Relaxed structures from a DFT study of the reaction Si2H6(g) + H* → Si2H5* + H2(g) (exchange with a surface group; the molecule's Si atom gives one of its own H atoms to the leaving group, and takes the surface's) at a surface Si atom on H-covered Si(110)

They can include metastable forms and reference structures, such as a clean host or a free molecule. Learned potentials proposed many of the starting structures, and made any amorphous part.

A slab (H30Si62), relaxed in r2SCAN+rVV10 with the first 24 atoms held:
92
Lattice="11.5311 0 0 0 10.8716 0 0 0 30" pbc="T T F"
H 0 0.499 6
H 3.844 0.499 6
H 7.687 0.499 6
H 1.922 3.578 6
H 5.766 3.578 6
H 9.609 3.578 6
H 0 5.934 6
H 3.844 5.934 6
H 7.687 5.934 6
H 1.922 9.014 6
H 5.766 9.014 6
H 9.609 9.014 6
Si 0 1.359 7.217
Si 3.844 1.359 7.217
Si 7.687 1.359 7.217
Si 1.922 2.718 7.217
Si 5.766 2.718 7.217
Si 9.609 2.718 7.217
Si 0 6.795 7.217
Si 3.844 6.795 7.217
Si 7.687 6.795 7.217
Si 1.922 8.154 7.217
Si 5.766 8.154 7.217
Si 9.609 8.154 7.217
Si 0.002 -0.001 9.131
Si 3.845 -0.001 9.128
Si 7.688 -0.001 9.131
Si 1.922 4.078 9.129
Si 5.767 4.078 9.129
Si 9.61 4.077 9.131
Si 0 5.435 9.131
Si 3.846 5.436 9.131
Si 7.688 5.435 9.13
Si 1.922 9.512 9.13
Si 5.768 9.512 9.131
Si 9.61 9.512 9.131
Si 0.002 1.358 11.049
Si 3.845 1.358 11.046
Si 5.766 2.716 11.046
Si 9.612 2.717 11.048
Si 1.924 8.153 11.05
Si 7.689 1.358 11.052
Si 1.924 2.719 11.05
Si 0.001 6.795 11.05
Si 3.846 6.796 11.051
Si 7.689 6.794 11.051
Si 5.769 8.156 11.052
Si 9.611 8.156 11.052
Si 0.002 -0.001 12.972
Si 3.845 0.001 12.966
Si 7.689 0.007 12.979
Si 1.924 4.075 12.97
Si 5.767 4.075 12.963
Si 9.612 4.077 12.966
Si 0.003 5.436 12.97
Si 3.846 5.436 12.972
Si 7.689 5.436 12.97
Si 1.925 9.511 12.971
Si 5.77 9.514 12.975
Si 9.611 9.514 12.974
Si 0.003 1.367 14.882
Si 3.839 1.361 14.88
Si 7.693 1.376 14.895
Si 1.923 2.71 14.883
Si 5.761 2.705 14.873
Si 9.618 2.716 14.88
Si 0.004 6.803 14.882
Si 3.847 6.801 14.885
Si 7.69 6.801 14.884
Si 1.926 8.146 14.884
Si 5.769 8.145 14.887
Si 9.612 8.144 14.884
H 0 0.492 16.094
H 3.833 0.469 16.077
H 7.693 0.499 16.106
H 1.924 3.589 16.093
H 5.747 3.61 16.067
H 9.636 3.602 16.084
H 0.004 5.927 16.094
H 3.843 5.926 16.098
H 7.693 5.92 16.093
H 1.927 9.02 16.096
H 5.773 9.022 16.099
H 9.611 9.018 16.097
H 7.845 3.611 17.851
H 3.909 2.743 18.046
H 5.614 1.045 18.104
H 6.199 5.251 18.495
Si 5.11 2.268 18.781
Si 6.771 3.921 18.829
H 4.695 1.902 20.16
H 7.385 4.001 20.18

A slab (H30Si62), relaxed in r2SCAN+rVV10 with the first 24 atoms held:
92
Lattice="11.5311 0 0 0 10.8716 0 0 0 30" pbc="T T F"
H 0 0.499 6
H 3.844 0.499 6
H 7.687 0.499 6
H 1.922 3.578 6
H 5.766 3.578 6
H 9.609 3.578 6
H 0 5.934 6
H 3.844 5.934 6
H 7.687 5.934 6
H 1.922 9.014 6
H 5.766 9.014 6
H 9.609 9.014 6
Si 0 1.359 7.217
Si 3.844 1.359 7.217
Si 7.687 1.359 7.217
Si 1.922 2.718 7.217
Si 5.766 2.718 7.217
Si 9.609 2.718 7.217
Si 0 6.795 7.217
Si 3.844 6.795 7.217
Si 7.687 6.795 7.217
Si 1.922 8.154 7.217
Si 5.766 8.154 7.217
Si 9.609 8.154 7.217
Si 0 -0.001 9.129
Si 3.843 -0.001 9.13
Si 7.687 -0.001 9.13
Si 1.922 4.078 9.129
Si 5.765 4.078 9.128
Si 9.609 4.077 9.131
Si 0 5.436 9.131
Si 3.843 5.436 9.129
Si 7.687 5.436 9.129
Si 1.921 9.514 9.13
Si 5.765 9.514 9.131
Si 9.609 9.514 9.129
Si 0 1.358 11.048
Si 1.922 2.716 11.046
Si 5.765 2.716 11.043
Si 9.608 2.716 11.049
Si -0.001 6.797 11.049
Si 3.843 6.797 11.046
Si 7.686 6.798 11.045
Si 1.922 8.157 11.05
Si 9.608 8.156 11.048
Si 3.844 1.357 11.051
Si 7.686 1.357 11.051
Si 5.764 8.156 11.052
Si -0.001 0.001 12.969
Si 3.844 0.005 12.978
Si 7.684 -0.001 12.974
Si 1.92 4.076 12.963
Si 5.765 4.079 12.956
Si 9.608 4.077 12.966
Si -0.001 5.436 12.967
Si 3.841 5.435 12.962
Si 7.688 5.436 12.96
Si 1.922 9.515 12.971
Si 5.763 9.508 12.981
Si 9.608 9.515 12.969
Si 3.842 1.38 14.888
Si 7.686 1.373 14.881
Si 11.529 1.37 14.878
Si 1.915 2.717 14.877
Si 5.767 2.72 14.868
Si 9.608 2.714 14.88
Si 3.837 6.793 14.878
Si 7.693 6.795 14.874
Si 11.53 6.802 14.878
Si 1.921 8.143 14.879
Si 5.764 8.131 14.891
Si 9.608 8.145 14.876
H 0.001 0.497 16.092
H 3.848 0.506 16.101
H 7.679 0.504 16.098
H 1.898 3.603 16.08
H 5.781 3.617 16.065
H 9.609 3.588 16.093
H 3.819 5.904 16.081
H 7.716 5.907 16.075
H 11.528 5.93 16.093
H 1.924 9.013 16.095
H 5.763 9.002 16.106
H 9.604 9.015 16.092
H 3.801 3.022 17.811
H 5.772 6.117 17.924
H 7.253 4.244 18.291
Si 6.094 4.993 18.841
Si 4.244 3.589 19.11
H 3.112 4.348 19.702
H 4.589 2.467 20.019
H 6.482 5.56 20.159

A slab (H30Si62), relaxed in r2SCAN+rVV10 with the first 24 atoms held:
92
Lattice="11.5311 0 0 0 10.8716 0 0 0 30" pbc="T T F"
H 0 0.499 6
H 3.844 0.499 6
H 7.687 0.499 6
H 1.922 3.578 6
H 5.766 3.578 6
H 9.609 3.578 6
H 0 5.934 6
H 3.844 5.934 6
H 7.687 5.934 6
H 1.922 9.014 6
H 5.766 9.014 6
H 9.609 9.014 6
Si 0 1.359 7.217
Si 3.844 1.359 7.217
Si 7.687 1.359 7.217
Si 1.922 2.718 7.217
Si 5.766 2.718 7.217
Si 9.609 2.718 7.217
Si 0 6.795 7.217
Si 3.844 6.795 7.217
Si 7.687 6.795 7.217
Si 1.922 8.154 7.217
Si 5.766 8.154 7.217
Si 9.609 8.154 7.217
Si 0.002 0 9.13
Si 3.845 0.001 9.132
Si 7.688 -0.001 9.129
Si 1.923 4.077 9.128
Si 5.767 4.078 9.128
Si 9.61 4.078 9.132
Si 0.002 5.435 9.131
Si 3.845 5.436 9.13
Si 7.687 5.436 9.13
Si 1.922 9.513 9.13
Si 5.767 9.513 9.131
Si 9.61 9.513 9.129
Si 0.001 1.358 11.048
Si 7.689 1.357 11.049
Si 1.924 2.718 11.048
Si 5.767 2.716 11.045
Si 9.611 2.718 11.049
Si 0.003 6.795 11.05
Si 3.845 6.796 11.049
Si 7.689 6.797 11.05
Si 9.612 8.155 11.048
Si 3.846 1.358 11.053
Si 1.925 8.156 11.052
Si 5.766 8.157 11.052
Si 0.001 -0.001 12.97
Si 3.846 0.009 12.983
Si 1.923 4.076 12.965
Si 5.77 4.078 12.96
Si 9.611 4.077 12.97
Si 0.002 5.437 12.969
Si 3.846 5.435 12.967
Si 7.69 5.439 12.967
Si 1.927 9.517 12.974
Si 5.766 9.513 12.976
Si 9.612 9.509 12.97
Si 7.69 10.869 12.969
Si 0.002 1.366 14.879
Si 3.847 1.384 14.896
Si 7.693 1.364 14.878
Si 1.917 2.716 14.88
Si 5.779 2.714 14.87
Si 9.612 2.709 14.88
Si 0.003 6.803 14.882
Si 3.842 6.799 14.88
Si 7.688 6.799 14.884
Si 1.924 8.146 14.882
Si 5.765 8.141 14.887
Si 9.61 8.143 14.882
H 0.004 0.492 16.092
H 3.849 0.51 16.109
H 7.688 0.491 16.093
H 1.893 3.601 16.084
H 5.814 3.609 16.067
H 9.612 3.582 16.095
H 0.006 5.928 16.094
H 3.831 5.92 16.089
H 7.69 5.92 16.093
H 1.928 9.016 16.098
H 5.767 9.015 16.1
H 9.611 9.02 16.094
H 3.727 3.603 17.734
H 5.471 5.209 18.186
Si 4.677 4.095 18.765
H 5.603 2.989 19.118
H 2.486 5.852 20.224
Si 3.485 4.831 20.634
H 2.769 3.696 21.272
H 4.396 5.438 21.637

A slab (H28Si62), relaxed in r2SCAN+rVV10 with the first 24 atoms held:
90
Lattice="11.5311 0 0 0 10.8716 0 0 0 30" pbc="T T F"
H 0 0.499 6
H 3.844 0.499 6
H 7.687 0.499 6
H 1.922 3.578 6
H 5.766 3.578 6
H 9.609 3.578 6
H 0 5.934 6
H 3.844 5.934 6
H 7.687 5.934 6
H 1.922 9.014 6
H 5.766 9.014 6
H 9.609 9.014 6
Si 0 1.359 7.217
Si 3.844 1.359 7.217
Si 7.687 1.359 7.217
Si 1.922 2.718 7.217
Si 5.766 2.718 7.217
Si 9.609 2.718 7.217
Si 0 6.795 7.217
Si 3.844 6.795 7.217
Si 7.687 6.795 7.217
Si 1.922 8.154 7.217
Si 5.766 8.154 7.217
Si 9.609 8.154 7.217
Si 0 -0.001 9.129
Si 3.846 0.001 9.129
Si 7.685 0.001 9.13
Si 1.923 4.078 9.129
Si 5.766 4.075 9.139
Si 9.607 4.078 9.128
Si 0 5.432 9.127
Si 3.845 5.433 9.128
Si 7.686 5.434 9.129
Si 1.923 9.515 9.128
Si 5.766 9.513 9.131
Si 9.608 9.514 9.13
Si 3.846 1.364 11.045
Si 7.684 1.361 11.05
Si 11.529 1.367 11.042
Si 1.922 2.72 11.048
Si 9.606 2.721 11.046
Si 0.001 6.79 11.045
Si 3.845 6.79 11.047
Si 7.687 6.792 11.048
Si 1.922 8.15 11.043
Si 5.765 8.149 11.048
Si 9.612 8.148 11.043
Si 5.766 2.726 11.073
Si 1.915 9.523 12.949
Si 11.529 0.008 12.957
Si 1.922 4.076 12.97
Si 5.769 4.086 13.009
Si 9.61 4.077 12.968
Si 0.001 5.436 12.969
Si 3.841 5.44 12.974
Si 7.691 5.441 12.975
Si 5.764 9.504 12.968
Si 9.616 9.51 12.957
Si 3.844 10.867 12.952
Si 7.691 10.856 12.956
Si 7.689 1.347 14.86
Si 0.002 1.365 14.874
Si 3.85 1.357 14.86
Si 1.928 2.703 14.878
Si 5.773 2.701 14.922
Si 9.607 2.702 14.872
Si 3.816 6.826 14.87
Si 7.692 6.816 14.879
Si 11.529 6.811 14.874
Si 5.757 8.144 14.889
Si 1.905 8.172 14.862
Si 9.611 8.158 14.875
H 3.843 0.469 16.062
H 7.696 0.484 16.083
H 11.53 0.486 16.083
H 1.938 3.577 16.092
H 9.613 3.578 16.083
H 0.009 5.944 16.092
H 7.72 5.941 16.09
H 3.753 5.962 16.084
H 1.906 9.045 16.076
H 5.759 9.026 16.096
H 9.616 9.036 16.084
Si 5.946 3.612 17.087
H 5.38 4.975 17.249
H 7.39 3.677 17.445
H 3.419 2.129 18.323
H 5.415 0.774 18.418
Si 4.882 2.151 18.577
H 5.114 2.594 19.977
